Relaxed crystal structures

Ga15RuSi16O48 (Cm), relaxed in r2SCAN:
{"group": "Cm", "cell": {"a": 9.313, "b": 16.201, "c": 12.141, "beta": 90.11}, "sites": [["Ga", "2a", 0, 0, 0], ["Ga", "2a", 0.0003, 0, 0.501], ["Ga", "2a", 0.0019, 0, 0.8037], ["Ga", "2a", 0.5008, 0, 0.5009], ["Ga", "2a", 0.5016, 0, 0.3034], ["Ga", "2a", 0.5032, 0, 0.8056], ["Ga", "2a", 0.9976, 0, 0.3038], ["Ga", "4b", 0.2508, 0.2492, 0.0008], ["Ga", "4b", 0.251, 0.2501, 0.5014], ["Ga", "4b", 0.2511, 0.2506, 0.305], ["Ga", "4b", 0.2523, 0.2499, 0.8042], ["Ru", "2a", 0.4881, 0, 0.0033], ["Si", "4b", 0.0016, 0.1668, 0.6526], ["Si", "4b", 0.0016, 0.3333, 0.6527], ["Si", "4b", 0.2488, 0.4164, 0.1508], ["Si", "4b", 0.2506, 0.0848, 0.1506], ["Si", "4b", 0.2516, 0.0832, 0.6525], ["Si", "4b", 0.2515, 0.4167, 0.6526], ["Si", "4b", 0.4993, 0.3347, 0.1535], ["Si", "4b", 0.4998, 0.1696, 0.1529], ["O", "2a", 0.1835, 0, 0.5722], ["O", "2a", 0.1881, 0, 0.0675], ["O", "2a", 0.3194, 0, 0.7324], ["O", "2a", 0.324, 0, 0.2249], ["O", "2a", 0.6837, 0, 0.5722], ["O", "2a", 0.685, 0, 0.068], ["O", "2a", 0.8146, 0, 0.2314], ["O", "2a", 0.8195, 0, 0.7321], ["O", "4b", 0.0676, 0.2489, 0.2344], ["O", "4b", 0.0695, 0.25, 0.7326], ["O", "4b", 0.089, 0.4091, 0.2291], ["O", "4b", 0.0923, 0.0894, 0.2314], ["O", "4b", 0.093, 0.0912, 0.7325], ["O", "4b", 0.0932, 0.4088, 0.7327], ["O", "4b", 0.1564, 0.1592, 0.0729], ["O", "4b", 0.1592, 0.3395, 0.0729], ["O", "4b", 0.1601, 0.1587, 0.5724], ["O", "4b", 0.16, 0.3413, 0.5726], ["O", "4b", 0.341, 0.1592, 0.2342], ["O", "4b", 0.3411, 0.3427, 0.234], ["O", "4b", 0.343, 0.1588, 0.7323], ["O", "4b", 0.3431, 0.3412, 0.7326], ["O", "4b", 0.4039, 0.1027, 0.0675], ["O", "4b", 0.4088, 0.4097, 0.0727], ["O", "4b", 0.4102, 0.0912, 0.5722], ["O", "4b", 0.4101, 0.4086, 0.5723], ["O", "4b", 0.4316, 0.253, 0.0746], ["O", "4b", 0.4339, 0.25, 0.5726]]}

NiGa15Si16O48 (P31m), relaxed in r2SCAN:
{"group": "P31m", "cell": {"a": 9.318, "c": 12.154}, "sites": [["Ni", "1a", 0, 0, 0], ["Ga", "1a", 0, 0, 0.2058], ["Ga", "1a", 0, 0, 0.5077], ["Ga", "1a", 0, 0, 0.7045], ["Ga", "3c", 0.4999, 0, 0.0069], ["Ga", "3c", 0.5001, 0, 0.2033], ["Ga", "3c", 0.5003, 0, 0.5074], ["Ga", "3c", 0.5002, 0, 0.704], ["Si", "2b", "1/3", "2/3", 0.3554], ["Si", "2b", "1/3", "2/3", 0.8552], ["Si", "6d", 0.1665, 0.3334, 0.8559], ["Si", "6d", 0.1666, 0.3338, 0.3554], ["O", "3c", 0.182, 0, 0.4349], ["O", "3c", 0.1855, 0, 0.9363], ["O", "3c", 0.3178, 0, 0.2754], ["O", "3c", 0.3177, 0, 0.775], ["O", "3c", 0.6821, 0, 0.9355], ["O", "3c", 0.6828, 0, 0.4351], ["O", "3c", 0.817, 0, 0.2746], ["O", "3c", 0.8181, 0, 0.7762], ["O", "6d", 0.1823, 0.5, 0.4356], ["O", "6d", 0.1825, 0.6824, 0.2754], ["O", "6d", 0.1825, 0.6827, 0.7752], ["O", "6d", 0.1826, 0.5006, 0.9353]]}

FeGa15Si16O48 (P31m), relaxed in r2SCAN:
{"group": "P31m", "cell": {"a": 9.318, "c": 12.187}, "sites": [["Fe", "1a", 0, 0, 0], ["Ga", "1a", 0, 0, 0.203], ["Ga", "1a", 0, 0, 0.5073], ["Ga", "1a", 0, 0, 0.7036], ["Ga", "3c", 0.5, 0, 0.0079], ["Ga", "3c", 0.5003, 0, 0.2048], ["Ga", "3c", 0.5004, 0, 0.5074], ["Ga", "3c", 0.5003, 0, 0.7034], ["Si", "2b", "1/3", "2/3", 0.3561], ["Si", "2b", "1/3", "2/3", 0.8553], ["Si", "6d", 0.1664, 0.3332, 0.3565], ["Si", "6d", 0.1672, 0.8327, 0.8554], ["O", "3c", 0.1814, 0, 0.7771], ["O", "3c", 0.1825, 0, 0.2778], ["O", "3c", 0.318, 0, 0.4368], ["O", "3c", 0.3179, 0, 0.9354], ["O", "3c", 0.6823, 0, 0.2767], ["O", "3c", 0.6826, 0, 0.7752], ["O", "3c", 0.8138, 0, 0.9367], ["O", "3c", 0.8171, 0, 0.4369], ["O", "6d", 0.1823, 0.5001, 0.2764], ["O", "6d", 0.1824, 0.5, 0.7753], ["O", "6d", 0.1824, 0.6818, 0.9351], ["O", "6d", 0.1826, 0.6825, 0.4361]]}

Ga15CrSi16O48 (Cm), relaxed in r2SCAN:
{"group": "Cm", "cell": {"a": 9.301, "b": 16.19, "c": 12.159, "beta": 90.05}, "sites": [["Ga", "2a", 0, 0, 0], ["Ga", "2a", 0.0002, 0, 0.5035], ["Ga", "2a", 0.0015, 0, 0.3068], ["Ga", "2a", 0.5007, 0, 0.0051], ["Ga", "2a", 0.5013, 0, 0.8087], ["Ga", "2a", 0.5025, 0, 0.3073], ["Ga", "2a", 0.5048, 0, 0.5042], ["Ga", "4b", 0.2505, 0.2499, 0.0046], ["Ga", "4b", 0.2513, 0.25, 0.307], ["Ga", "4b", 0.2513, 0.2507, 0.5032], ["Ga", "4b", 0.2516, 0.2495, 0.808], ["Cr", "2a", 0.0156, 0, 0.7948], ["Si", "4b", 0.0009, 0.1665, 0.1558], ["Si", "4b", 0.001, 0.3332, 0.156], ["Si", "4b", 0.0022, 0.1696, 0.6553], ["Si", "4b", 0.0029, 0.3348, 0.6553], ["Si", "4b", 0.2509, 0.0831, 0.1561], ["Si", "4b", 0.2514, 0.0847, 0.6571], ["Si", "4b", 0.2514, 0.4167, 0.1559], ["Si", "4b", 0.2539, 0.4165, 0.6569], ["O", "2a", 0.1783, 0, 0.5823], ["O", "2a", 0.1833, 0, 0.0771], ["O", "2a", 0.3132, 0, 0.7403], ["O", "2a", 0.3193, 0, 0.2367], ["O", "2a", 0.6832, 0, 0.0764], ["O", "2a", 0.6878, 0, 0.5769], ["O", "2a", 0.8184, 0, 0.2365], ["O", "2a", 0.8238, 0, 0.7381], ["O", "4b", 0.0687, 0.25, 0.2358], ["O", "4b", 0.0703, 0.2527, 0.7343], ["O", "4b", 0.0926, 0.0914, 0.2367], ["O", "4b", 0.0926, 0.4086, 0.2361], ["O", "4b", 0.0941, 0.41, 0.7358], ["O", "4b", 0.0951, 0.1001, 0.7399], ["O", "4b", 0.1598, 0.1588, 0.0762], ["O", "4b", 0.1597, 0.3412, 0.0759], ["O", "4b", 0.1613, 0.1593, 0.5748], ["O", "4b", 0.1609, 0.3426, 0.5747], ["O", "4b", 0.3424, 0.1587, 0.2361], ["O", "4b", 0.3424, 0.3412, 0.2362], ["O", "4b", 0.3427, 0.3395, 0.7348], ["O", "4b", 0.3449, 0.1588, 0.7358], ["O", "4b", 0.4101, 0.0894, 0.5773], ["O", "4b", 0.4098, 0.0912, 0.0761], ["O", "4b", 0.4098, 0.4089, 0.0766], ["O", "4b", 0.4129, 0.4085, 0.5776], ["O", "4b", 0.4332, 0.25, 0.076], ["O", "4b", 0.4347, 0.2487, 0.5744]]}

CoGa15Si16O48 (P31m), relaxed in r2SCAN:
{"group": "P31m", "cell": {"a": 9.327, "c": 12.113}, "sites": [["Co", "1a", 0, 0, 0], ["Ga", "1a", 0, 0, 0.2061], ["Ga", "1a", 0, 0, 0.5086], ["Ga", "1a", 0, 0, 0.7062], ["Ga", "3c", 0.4994, 0, 0.0075], ["Ga", "3c", 0.5003, 0, 0.2034], ["Ga", "3c", 0.5002, 0, 0.7054], ["Ga", "3c", 0.5007, 0, 0.5082], ["Si", "2b", "1/3", "2/3", 0.3559], ["Si", "2b", "1/3", "2/3", 0.8559], ["Si", "6d", 0.1665, 0.3339, 0.3553], ["Si", "6d", 0.166, 0.3335, 0.8581], ["O", "3c", 0.1814, 0, 0.4346], ["O", "3c", 0.1895, 0, 0.94], ["O", "3c", 0.3175, 0, 0.776], ["O", "3c", 0.3178, 0, 0.2753], ["O", "3c", 0.6821, 0, 0.9375], ["O", "3c", 0.6833, 0, 0.4349], ["O", "3c", 0.8171, 0, 0.2731], ["O", "3c", 0.8192, 0, 0.7789], ["O", "6d", 0.1822, 0.4999, 0.4361], ["O", "6d", 0.1824, 0.683, 0.7761], ["O", "6d", 0.1831, 0.5016, 0.9365], ["O", "6d", 0.1827, 0.6826, 0.2756]]}

CoGa15Si16O48 (P31m), relaxed in PBE0:
{"group": "P31m", "cell": {"a": 9.317, "c": 12.17}, "sites": [["Co", "1a", 0, 0, 0], ["Ga", "1a", 0, 0, 0.2129], ["Ga", "1a", 0, 0, 0.5106], ["Ga", "1a", 0, 0, 0.7088], ["Ga", "3c", 0.4992, 0, 0.5102], ["Ga", "3c", 0.5004, 0, 0.0088], ["Ga", "3c", 0.4998, 0, 0.2059], ["Ga", "3c", 0.4996, 0, 0.7079], ["Si", "2b", "1/3", "2/3", 0.3582], ["Si", "2b", "1/3", "2/3", 0.8577], ["Si", "6d", 0.1658, 0.8322, 0.8597], ["Si", "6d", 0.1667, 0.8323, 0.3579], ["O", "3c", 0.1809, 0, 0.7811], ["O", "3c", 0.1836, 0, 0.2762], ["O", "3c", 0.3167, 0, 0.4369], ["O", "3c", 0.3178, 0, 0.9387], ["O", "3c", 0.6822, 0, 0.2782], ["O", "3c", 0.6823, 0, 0.7778], ["O", "3c", 0.8094, 0, 0.9408], ["O", "3c", 0.8187, 0, 0.4364], ["O", "6d", 0.1825, 0.4993, 0.7784], ["O", "6d", 0.1822, 0.6822, 0.4379], ["O", "6d", 0.1826, 0.5001, 0.2784], ["O", "6d", 0.1831, 0.6813, 0.9377]]}

Ga15CrSi16O48 (Cm), relaxed in PBE0:
{"group": "Cm", "cell": {"a": 9.293, "b": 16.167, "c": 12.198, "beta": 90.02}, "sites": [["Ga", "2a", 0, 0, 0], ["Ga", "2a", 0.0001, 0, 0.498], ["Ga", "2a", 0.0012, 0, 0.8024], ["Ga", "2a", 0.5007, 0, 0.3038], ["Ga", "2a", 0.5006, 0, 0.5011], ["Ga", "2a", 0.5019, 0, 0.8028], ["Ga", "2a", 0.5037, 0, 0.0006], ["Ga", "4b", 0.2504, 0.2499, 0.5007], ["Ga", "4b", 0.251, 0.2496, 0.3032], ["Ga", "4b", 0.251, 0.25, 0.8025], ["Ga", "4b", 0.2509, 0.2506, 0.9996], ["Cr", "2a", 0.0118, 0, 0.2907], ["Si", "4b", 0.0008, 0.1666, 0.6517], ["Si", "4b", 0.0008, 0.3332, 0.6518], ["Si", "4b", 0.0018, 0.1693, 0.1513], ["Si", "4b", 0.0022, 0.3346, 0.1511], ["Si", "4b", 0.2508, 0.0832, 0.652], ["Si", "4b", 0.2508, 0.0846, 0.153], ["Si", "4b", 0.251, 0.4167, 0.6518], ["Si", "4b", 0.2528, 0.4165, 0.1524], ["O", "2a", 0.1782, 0, 0.0781], ["O", "2a", 0.1834, 0, 0.5731], ["O", "2a", 0.3135, 0, 0.2352], ["O", "2a", 0.3189, 0, 0.7321], ["O", "2a", 0.6831, 0, 0.5725], ["O", "2a", 0.6868, 0, 0.0726], ["O", "2a", 0.8183, 0, 0.7318], ["O", "2a", 0.8217, 0, 0.2332], ["O", "4b", 0.0684, 0.25, 0.7313], ["O", "4b", 0.0696, 0.2525, 0.2298], ["O", "4b", 0.0922, 0.0914, 0.7319], ["O", "4b", 0.0923, 0.4086, 0.7315], ["O", "4b", 0.0932, 0.4099, 0.231], ["O", "4b", 0.0948, 0.0997, 0.2352], ["O", "4b", 0.1596, 0.1587, 0.5724], ["O", "4b", 0.1595, 0.3412, 0.5722], ["O", "4b", 0.1604, 0.3425, 0.0709], ["O", "4b", 0.1607, 0.1592, 0.0709], ["O", "4b", 0.3422, 0.1587, 0.7315], ["O", "4b", 0.3421, 0.3398, 0.2304], ["O", "4b", 0.3421, 0.3412, 0.7315], ["O", "4b", 0.3442, 0.1588, 0.2312], ["O", "4b", 0.4095, 0.0896, 0.0732], ["O", "4b", 0.4095, 0.4088, 0.5726], ["O", "4b", 0.4097, 0.0912, 0.5724], ["O", "4b", 0.4122, 0.4086, 0.0738], ["O", "4b", 0.433, 0.25, 0.5722], ["O", "4b", 0.4341, 0.2489, 0.0708]]}

CuGa15Si16O48 (P31m), relaxed in r2SCAN:
{"group": "P31m", "cell": {"a": 9.336, "c": 12.064}, "sites": [["Cu", "1a", 0, 0, 0], ["Ga", "1a", 0, 0, 0.2048], ["Ga", "1a", 0, 0, 0.5056], ["Ga", "1a", 0, 0, 0.7043], ["Ga", "3c", 0.4988, 0, 0.003], ["Ga", "3c", 0.5004, 0, 0.7027], ["Ga", "3c", 0.5008, 0, 0.1985], ["Ga", "3c", 0.5014, 0, 0.5047], ["Si", "2b", "1/3", "2/3", 0.3517], ["Si", "2b", "1/3", "2/3", 0.8519], ["Si", "6d", 0.1655, 0.333, 0.8557], ["Si", "6d", 0.1663, 0.3346, 0.3506], ["O", "3c", 0.1804, 0, 0.4291], ["O", "3c", 0.1918, 0, 0.9379], ["O", "3c", 0.3172, 0, 0.7722], ["O", "3c", 0.3181, 0, 0.2705], ["O", "3c", 0.6813, 0, 0.9342], ["O", "3c", 0.6842, 0, 0.4296], ["O", "3c", 0.8167, 0, 0.266], ["O", "3c", 0.8193, 0, 0.776], ["O", "6d", 0.182, 0.4999, 0.432], ["O", "6d", 0.1829, 0.6828, 0.271], ["O", "6d", 0.1825, 0.6835, 0.7722], ["O", "6d", 0.1837, 0.5023, 0.9331]]}

CuGa15Si16O48 (Cm), relaxed in r2SCAN:
{"group": "Cm", "cell": {"a": 9.311, "b": 16.172, "c": 12.139, "beta": 90.04}, "sites": [["Ga", "2a", 0, 0, 0.0027], ["Ga", "2a", 0.0003, 0, 0.5018], ["Ga", "2a", 0.0008, 0, 0.3046], ["Ga", "2a", 0.5, 0, 0], ["Ga", "2a", 0.5005, 0, 0.8037], ["Ga", "2a", 0.5007, 0, 0.3044], ["Ga", "2a", 0.5013, 0, 0.5017], ["Ga", "4b", 0.2503, 0.2501, -0.0001], ["Ga", "4b", 0.251, 0.2503, 0.3041], ["Ga", "4b", 0.2508, 0.2503, 0.5008], ["Ga", "4b", 0.2505, 0.2495, 0.8036], ["Cu", "2a", 0.0036, 0, 0.7951], ["Si", "4b", 0.0009, 0.167, 0.1519], ["Si", "4b", 0.0005, 0.3333, 0.1522], ["Si", "4b", 0.0017, 0.1678, 0.6531], ["Si", "4b", 0.001, 0.334, 0.6517], ["Si", "4b", 0.2508, 0.0836, 0.1521], ["Si", "4b", 0.2494, 0.0839, 0.6541], ["Si", "4b", 0.25, 0.4167, 0.152], ["Si", "4b", 0.2519, 0.4162, 0.6528], ["O", "2a", 0.1803, 0, 0.5757], ["O", "2a", 0.1834, 0, 0.071], ["O", "2a", 0.3165, 0, 0.7342], ["O", "2a", 0.3178, 0, 0.2319], ["O", "2a", 0.6825, 0, 0.0721], ["O", "2a", 0.6849, 0, 0.5727], ["O", "2a", 0.8188, 0, 0.2314], ["O", "2a", 0.8179, 0, 0.7344], ["O", "4b", 0.0683, 0.25, 0.2323], ["O", "4b", 0.0688, 0.2518, 0.7316], ["O", "4b", 0.0915, 0.0909, 0.2315], ["O", "4b", 0.0918, 0.4088, 0.2324], ["O", "4b", 0.0925, 0.4094, 0.7321], ["O", "4b", 0.0939, 0.0969, 0.735], ["O", "4b", 0.1594, 0.1589, 0.0721], ["O", "4b", 0.1591, 0.3412, 0.0721], ["O", "4b", 0.1601, 0.1592, 0.5713], ["O", "4b", 0.1596, 0.342, 0.5712], ["O", "4b", 0.3418, 0.1588, 0.2324], ["O", "4b", 0.3421, 0.3415, 0.2316], ["O", "4b", 0.3415, 0.3401, 0.7318], ["O", "4b", 0.3433, 0.1588, 0.7325], ["O", "4b", 0.4088, 0.0904, 0.5729], ["O", "4b", 0.4093, 0.0913, 0.0722], ["O", "4b", 0.4089, 0.4085, 0.0708], ["O", "4b", 0.4107, 0.4088, 0.5736], ["O", "4b", 0.4328, 0.25, 0.0721], ["O", "4b", 0.4336, 0.2495, 0.5716]]}
